Relaxed surfaces of GaSiLiSe4 (I222)

Miller indices refer to the conventional cell with roughly a = 9.9 Å, b = 6.0 Å, c = 6.0 Å. A slab's termination, or an adsorbate's site, needn't be the most stable one. Unless it was free, the lattice is the bulk crystal's, which may come from another functional.

A (110) slab (6 Ga, 6 Li, 24 Se and 6 Si atoms), relaxed in r2SCAN with the first 16 atoms held:
42
Lattice="5.9885 0 0 0 11.5255 0 0 0 29.9622" pbc="T T F"
Li 2.994 4.012 12.331
Li 0 9.775 12.331
Se 4.582 1.918 13.201
Se 1.587 7.681 13.201
Se 1.407 4.033 14.598
Se 4.401 9.795 14.598
Si 0 2.261 14.981
Ga 2.994 2.261 14.981
Ga 0 8.024 14.981
Si 2.994 8.024 14.981
Se 1.407 0.489 15.364
Se 4.401 6.252 15.364
Se 4.582 2.604 16.761
Se 1.587 8.366 16.761
Li 2.994 0.51 17.631
Li 0 6.273 17.631
Se 4.598 5.496 7.845
Se 1.29 0.417 7.878
Li 0.037 2.988 8.123
Se 1.297 7.685 9.227
Ga 2.927 5.974 9.512
Si 2.734 0.29 9.653
Ga 5.725 0.297 9.713
Se 4.124 2.108 9.667
Si 5.909 5.94 9.667
Se 4.15 10.026 9.716
Se 1.351 4.169 10.047
Se 4.437 6.261 11.385
Se 1.358 0.368 11.491
Se 1.358 4.154 18.471
Se 4.437 9.787 18.577
Se 1.351 0.353 19.916
Ga 5.725 4.225 20.249
Se 4.15 6.021 20.246
Se 4.124 2.414 20.295
Si 2.734 4.232 20.309
Si 5.909 10.107 20.296
Ga 2.927 10.074 20.45
Se 1.297 8.362 20.735
Li 0.037 1.534 21.839
Se 1.29 4.105 22.084
Se 4.598 10.551 22.118
